Relaxed point defects in MgBa2H6 (Fm-3m)

Each is one defect in a periodic cell, named by the atoms that it adds and removes. Nearby atoms may have rearranged, and its site needn't be the most stable one. Unless it was free, the lattice is the bulk crystal's, which may come from another functional.

Cs in place of one Ba atom (Ba11CsH36Mg6, charge +1), loosely relaxed in r2SCAN+rVV10:
54
Lattice="8.0435 4.0217 -4.0217 4.0217 -8.0435 -4.0217 -4.0217 -4.0217 -8.0435" pbc="T T T"
Ba 5.913 -6.116 -14.173
H 2.063 -7.969 -12.144
Mg 3.978 -8.014 -12.076
H 5.923 -7.957 -12.081
H 3.965 -6.098 -12.096
Mg 7.765 -3.876 -12.095
H 3.961 -1.977 -12.055
H 5.972 -4.118 -11.985
H 8.315 -4.748 -10.658
H 4.037 -7.938 -10.165
Ba 1.982 -5.972 -10.201
H 3.844 -0.108 -10.174
Cs 1.96 -10.102 -10.062
H -0.083 -4.086 -10.148
Ba 5.888 -6.08 -9.955
H 3.935 -4.044 -9.951
Ba 1.906 -2.015 -10.037
Ba 5.828 -1.889 -10.003
H -0.028 -8.071 -9.836
H 2.285 -8.035 -8.123
H 3.898 -6.004 -8.051
H -2.21 -4.151 -8.132
H 10.035 -4.103 -8.104
Mg 11.964 -4.067 -8.073
H 5.852 -4.042 -8.066
H 8.009 -1.997 -8.056
H 0.032 -1.879 -8.121
H 2.856 -7.544 -8.047
H 7.971 -6.156 -8.036
H 2.012 -4.068 -8.037
Mg 3.923 -4.046 -8.04
H 3.922 -2.128 -8.022
Mg 8 -0.058 -8.033
H -0.001 -6.136 -7.857
H 6.086 -0.117 -7.925
H 3.932 -4.066 -6.126
H 8.055 -0.124 -6.115
H 3.921 -8.131 -5.974
H 7.999 -4.015 -5.959
Ba 5.943 -2.087 -6.044
Ba 1.901 -2.028 -6.043
Ba 5.981 -6.055 -5.95
Ba 1.998 -5.963 -5.94
H 0.021 -4.155 -5.906
H 3.943 0.014 -5.943
Ba 6.142 1.768 -5.884
H 3.864 -6.191 -4.105
H 1.886 -4.096 -4.01
H 3.932 -1.939 -4.02
H 5.849 -0.052 -3.999
H 1.998 -0.023 -4.003
Mg 3.915 -0.023 -4.023
H 0.018 -2.175 -3.892
Ba 1.91 -2 -2.063

Cs in place of one Ba atom (Ba11CsH36Mg6, atomic moments summing to 0.3 μB), loosely relaxed in r2SCAN+rVV10:
54
Lattice="8.0435 4.0217 -4.0217 4.0217 -8.0435 -4.0217 -4.0217 -4.0217 -8.0435" pbc="T T T"
Ba 6.011 -6.089 -14.118
H 2.077 -7.972 -12.162
Mg 3.993 -8.027 -12.097
H 5.924 -8.011 -12.086
H 3.986 -6.109 -12.106
H 3.939 -1.996 -12.102
H 6.004 -4.058 -11.981
Mg 7.847 -4.042 -12.048
H 4.035 -7.941 -10.181
Ba 1.944 -6.009 -10.179
H -0.077 -4.087 -10.158
H 8.136 -4.09 -10.185
H 3.87 -0.154 -10.19
Cs 1.95 -10.124 -10.105
Ba 1.93 -2.03 -10.051
Ba 5.954 -6.054 -10.015
H 3.936 -4.075 -9.953
Ba 5.919 -1.96 -10.025
H -0.112 -7.994 -9.904
H -2.201 -4.174 -8.157
H 0.046 -1.893 -8.155
H 2.26 -8.068 -8.075
H 10.05 -4.103 -8.071
H 2.88 -7.618 -8.026
H 0.089 -6.213 -8.015
H 7.966 -6.168 -8.037
H 3.88 -6.027 -8.039
H 2.011 -4.062 -8.041
Mg 3.922 -4.069 -8.038
H 5.847 -4.077 -8.049
H 3.944 -2.149 -8.04
H 7.998 -1.98 -8.014
Mg 7.984 -0.051 -8.014
H 6.079 -0.132 -7.933
H 3.934 -4.063 -6.126
Ba 5.975 -2.088 -6.056
Ba 1.895 -2.035 -6.061
H 8.022 -0.083 -6.097
H 3.905 -8.119 -5.982
Ba 5.971 -6.059 -5.973
H 8.016 -4.017 -5.976
Ba 5.997 1.866 -5.97
Ba 1.937 -6.002 -5.925
H 0.016 -4.163 -5.897
H 3.926 -0.016 -5.945
H 3.877 -6.211 -4.127
Mg 7.95 3.948 -4.058
H 1.87 -4.086 -4.012
H 3.932 -1.948 -4.044
H 1.997 -0.03 -4.01
Mg 3.912 -0.035 -4.029
H 5.845 -0.048 -4.036
H 0.014 -2.167 -3.906
Ba 1.929 -2.044 -2.019

Cs in place of one Ba atom (Ba25CsH78Mg13, charge -1), relaxed in r2SCAN+rVV10:
117
Lattice="12.0652 0 -4.0217 4.0217 -12.0652 0 0 4.0217 -12.0652" pbc="T T T"
H 12.094 -4.014 -14.169
H 8.037 -0.002 -14.184
Ba 10.084 -6.014 -14.078
Ba 14.142 -6.026 -14.079
Ba 10.08 -1.987 -14.097
Ba 10.05 2.013 -14.098
H 12.081 -8.038 -13.987
H 12.067 0.03 -13.986
H 5.899 -8.151 -12.18
H 3.92 -6.168 -12.183
H 8.166 -5.893 -12.177
H 6.176 -3.908 -12.178
H 10.161 -8.042 -12.075
Mg 12.076 -8.032 -12.068
H 13.99 -8.042 -12.062
H 12.076 -6.117 -12.067
Mg 8.083 -3.986 -12.101
H 10.007 -3.977 -12.104
H 8.089 -2.063 -12.107
H 4.02 -1.909 -12.068
H 12.071 -1.888 -12.068
H 2.111 0.012 -12.064
Mg 4.028 0.006 -12.057
H 5.945 0.002 -12.064
H 10.156 0.019 -12.071
Mg 12.073 0.03 -12.069
H 4.036 1.922 -12.069
H 12.062 1.941 -12.06
H 8.052 2.111 -12.071
H 14.137 -3.973 -12.027
H 3.916 -8.152 -10.198
H 12.07 -8.038 -10.15
H 8.162 -3.908 -10.193
Cs 6.038 -6.027 -10.056
Ba 10.01 -6.032 -10.056
Ba 14.069 -6.015 -10.051
Ba 6.038 -2.062 -10.058
Ba 10.065 -1.998 -10.072
H 4.028 0.008 -10.142
H 12.071 0.025 -10.149
Ba 10.063 2.022 -10.059
Ba 2.016 2.074 -10.053
H 12.059 -4.02 -9.962
Ba 2.016 -1.984 -10.039
H 8.055 -0.008 -9.97
Ba 6.045 2.001 -10.045
H 8.161 -8.151 -9.92
H 3.92 -3.899 -9.917
H 12.069 -10.156 -8.054
Mg 8.045 -0.008 -8.056
H 9.962 0 -8.057
Mg 8.085 -8.074 -8.013
H 10.007 -8.08 -8.007
H 14.179 -8.039 -8.045
H 12.06 -5.944 -8.04
Mg 3.993 -3.98 -8.01
H 10.147 -4.023 -8.045
Mg 12.059 -4.029 -8.047
H 3.989 -2.056 -8.002
H 12.062 -2.11 -8.047
H 8.049 -1.921 -8.049
H 1.92 0.026 -8.04
H 6.132 -0.008 -8.046
H 4.068 2.07 -8.004
H 6.178 -8.149 -7.933
H 8.161 -6.167 -7.933
H 3.917 -5.888 -7.933
H 5.899 -3.903 -7.935
H 8.092 -8.079 -6.088
Ba 6.035 -6.029 -6.091
H 3.987 -3.975 -6.088
H 12.068 -4.031 -6.13
Ba 10.038 -2.03 -6.057
H 8.046 -0.005 -6.137
Ba 10.083 -10.07 -6.015
Ba 14.082 -10.067 -6.047
Ba 6.055 -10.049 -6.014
Ba 10.07 -6.047 -6.028
Ba 14.089 -6.032 -6.031
Ba 1.996 -1.985 -6.011
Ba 6.021 -2 -6.025
H 12.033 -0.037 -5.984
H 4.024 -8.044 -5.939
H 12.088 -8.043 -5.936
H 8.044 -4.02 -5.95
H 4.027 0.007 -5.917
H 12.031 -1.954 -4.066
H 10.115 -0.036 -4.067
Mg 12.036 -0.032 -4.063
H 8.056 -10.143 -4.004
H 4.029 -9.956 -4.019
H 12.1 -9.959 -4.026
Mg 4.035 -8.038 -4.024
H 5.949 -8.039 -4.023
H 10.181 -8.042 -4.02
Mg 12.099 -8.043 -4.018
H 14.008 -8.033 -4.03
H 4.027 -6.12 -4.026
H 12.092 -6.123 -4.019
H 8.047 -5.94 -4.037
H 1.911 -4.028 -4.024
H 6.123 -4.015 -4.036
Mg 8.036 -4.026 -4.037
H 9.954 -4.025 -4.033
H 8.036 -2.108 -4.028
H 4.025 -1.909 -4.009
H 2.111 0.004 -3.999
Mg 4.027 0.009 -3.999
H 5.946 0.006 -4.004
H 4.025 -8.032 -2.108
H 4.036 -0.004 -2.089
Ba 6.042 -10.052 -1.955
H 8.092 -8 -1.958
Ba 6.049 -6.025 -2.026
Ba 2 -2.017 -2.015
Ba 6.036 -2.007 -2.006
H 4.026 -4.016 -1.914
